Relaxed crystal structures

K2(SH)(SeH) (Pm), relaxed in HSE06:
{"group": "Pm", "cell": {"a": 7.389, "b": 5.088, "c": 4.467, "beta": 115.72}, "sites": [["K", "1a", 0, 0, 0], ["K", "1b", 0.4791, 0.5, -0.0471], ["S", "1a", 0.4879, 0, 0.4824], ["H", "1a", 0.6191, 0, 0.3478], ["Se", "1b", -0.0189, 0.5, 0.4765], ["H", "1b", 0.8394, 0.5, 0.6266]]}

Rb2(SH)(SeH) (Pm), relaxed in HSE06:
{"group": "Pm", "cell": {"a": 7.718, "b": 5.294, "c": 4.694, "beta": 115.68}, "sites": [["Rb", "1a", 0, 0, 0], ["Rb", "1b", 0.4802, 0.5, -0.0506], ["S", "1a", 0.4903, 0, 0.477], ["H", "1a", 0.6195, 0, 0.3562], ["Se", "1b", -0.0199, 0.5, 0.4779], ["H", "1b", 0.8405, 0.5, 0.6129]]}

Cs4Sn(SH)3(SeH)3 (R3c), relaxed in HSE06:
{"group": "R3c", "cell": {"a": 13.925, "c": 20.025}, "sites": [["Sn", "6a", 0, 0, 0.0552], ["Cs", "6a", 0, 0, 0.2786], ["Cs", "18b", 0.3555, 0.0357, 0.2061], ["S", "18b", 0.0681, -0.1038, 0.1302], ["H", "18b", 0.1567, -0.0869, 0.0931], ["Se", "18b", -0.2172, 0.0034, -0.1203], ["H", "18b", -0.3309, -0.0426, -0.1457]]}

Cs4Sr(SH)3(SeH)3 (R3c), relaxed in HSE06:
{"group": "R3c", "cell": {"a": 13.731, "c": 18.791}, "sites": [["Sr", "6a", 0, 0, 0.0099], ["Cs", "6a", 0, 0, 0.2488], ["Cs", "18b", 0.3519, -0.0159, 0.2503], ["S", "18b", 0.1784, 0.017, 0.1094], ["H", "18b", 0.2281, -0.0398, 0.0848], ["Se", "18b", -0.178, -0.0123, -0.1027], ["H", "18b", -0.2937, -0.0995, -0.0857]]}

Cs(H2S)(SeH) (Cm), relaxed in HSE06:
{"group": "Cm", "cell": {"a": 9.973, "b": 5.968, "c": 6.111, "beta": 114.99}, "sites": [["Cs", "2a", 0, 0, 0], ["H", "2a", 0.4069, 0, 0.7297], ["H", "4b", 0.2414, 0.3306, 0.4401], ["Se", "2a", 0.2498, 0, 0.682], ["S", "2a", 0.7508, 0, 0.2949]]}

K(H2S)(SeH) (Cm), relaxed in HSE06:
{"group": "Cm", "cell": {"a": 9.371, "b": 5.734, "c": 5.616, "beta": 117.76}, "sites": [["K", "2a", 0, 0, 0], ["H", "2a", 0.4204, 0, 0.8411], ["H", "4b", 0.2497, 0.3247, 0.4314], ["Se", "2a", 0.2431, 0, 0.7058], ["S", "2a", 0.7583, 0, 0.2715]]}

K4CaSi2Se2S4 (C2), relaxed in HSE06:
{"group": "C2", "cell": {"a": 7.179, "b": 12.23, "c": 8.356, "beta": 105.9}, "sites": [["Ca", "2a", 0, 0.333, 0], ["K", "2a", 0, 0.6746, 0], ["K", "2b", 0, 0.5127, 0.5], ["K", "2b", 0, 0.1851, 0.5], ["K", "2b", 0, 0.8137, 0.5], ["Si", "4c", 0.0543, 0.0027, 0.1444], ["S", "4c", 0.1974, 0.156, 0.2197], ["S", "4c", 0.2445, 0.8661, 0.2233], ["Se", "4c", 0.7794, 0.9879, 0.2331]]}

Cs(H2S)2(SeH) (Pmc21), relaxed in HSE06:
{"group": "Pmc2_1", "cell": {"a": 6.257, "b": 7.977, "c": 7.878}, "sites": [["Cs", "2a", 0, 0.2034, 0], ["Se", "2b", 0.5, 0.4458, 0.9902], ["S", "2b", 0.5, 0.9279, 0.1946], ["S", "2a", 0, 0.7362, 0.9973], ["H", "2b", 0.5, 0.8168, 0.3279], ["H", "2b", 0.5, 0.797, 1.0854], ["H", "4c", 0.1632, 0.6226, 0.9883], ["H", "2b", 0.5, 0.4147, 1.1741]]}

Cs3(H2S)3(SeH)2Br (Cm), relaxed in HSE06:
{"group": "Cm", "cell": {"a": 10.373, "b": 17.58, "c": 5.886, "beta": 113.82}, "sites": [["Cs", "2a", 0, 0, 0], ["Cs", "4b", 0.0038, 0.3408, -0.0109], ["Br", "2a", 0.2553, 0, 0.7173], ["Se", "4b", 0.259, 0.3289, 0.6879], ["H", "4b", 0.4041, 0.3324, 0.7051], ["S", "2a", 0.7503, 0, 0.2894], ["S", "4b", 0.753, 0.3377, 0.2774], ["H", "4b", 0.2498, 0.1073, 0.4377], ["H", "4b", 0.2457, 0.2209, 0.4267], ["H", "4b", 0.2439, 0.4425, 0.4425]]}

Cs3(SH)2(SeH) (P-1), relaxed in HSE06:
{"group": "P-1", "cell": {"a": 7.414, "b": 7.409, "c": 11.33, "alpha": 76.81, "beta": 80.65, "gamma": 82.29}, "sites": [["Cs", "2i", 0.2593, 0.9245, 0.1799], ["Cs", "2i", 0.2594, 0.2649, 0.4976], ["Cs", "2i", 0.2614, 0.5853, 0.843], ["Se", "2i", 0.7621, 0.9119, 0.1643], ["H", "2i", 0.8981, 0.8332, 0.0752], ["S", "2i", 0.7548, 0.2434, 0.4929], ["H", "2i", 0.8799, 0.1614, 0.4165], ["S", "2i", 0.7564, 0.5777, 0.8288], ["H", "2i", 0.8906, 0.4901, 0.7611]]}

K3(SH)2(SeH) (P-1), relaxed in r2SCAN:
{"group": "P-1", "cell": {"a": 6.675, "b": 6.668, "c": 10.112, "alpha": 78.39, "beta": 80.59, "gamma": 82.73}, "sites": [["K", "2i", 0.2562, 0.9192, 0.1772], ["K", "2i", 0.2612, 0.2608, 0.4947], ["K", "2i", 0.2638, 0.5815, 0.8398], ["Se", "2i", 0.7543, 0.9173, 0.1693], ["H", "2i", 0.8953, 0.8233, 0.0663], ["S", "2i", 0.7544, 0.2469, 0.4955], ["H", "2i", 0.8861, 0.1553, 0.405], ["S", "2i", 0.7573, 0.5824, 0.8319], ["H", "2i", 0.8974, 0.4877, 0.7473]]}

Cs(H2S)(SeH) (Pnma), relaxed in HSE06:
{"group": "Pnma", "cell": {"a": 8.828, "b": 5.326, "c": 12.452}, "sites": [["Cs", "4c", 0.2013, 0.25, 0.1477], ["S", "4c", 0.1204, 0.25, 0.4438], ["H", "8d", 0.2157, 0.0647, 0.4083], ["Se", "4c", 0.09, 0.25, 0.8495], ["H", "4c", 1.1079, 0.25, 0.7324]]}

Cs(H2S)(SeH) (P21/m), relaxed in HSE06:
{"group": "P2_1/m", "cell": {"a": 5.382, "b": 5.413, "c": 10.896, "beta": 99.36}, "sites": [["Cs", "2e", 0.267, 0.25, 0.3336], ["Se", "2e", 0.245, 0.25, 0.6726], ["H", "2e", 0.4419, 0.25, 0.7831], ["S", "2e", 0.8095, 0.25, 0.0446], ["H", "4f", 0.7667, 0.069, 0.124]]}
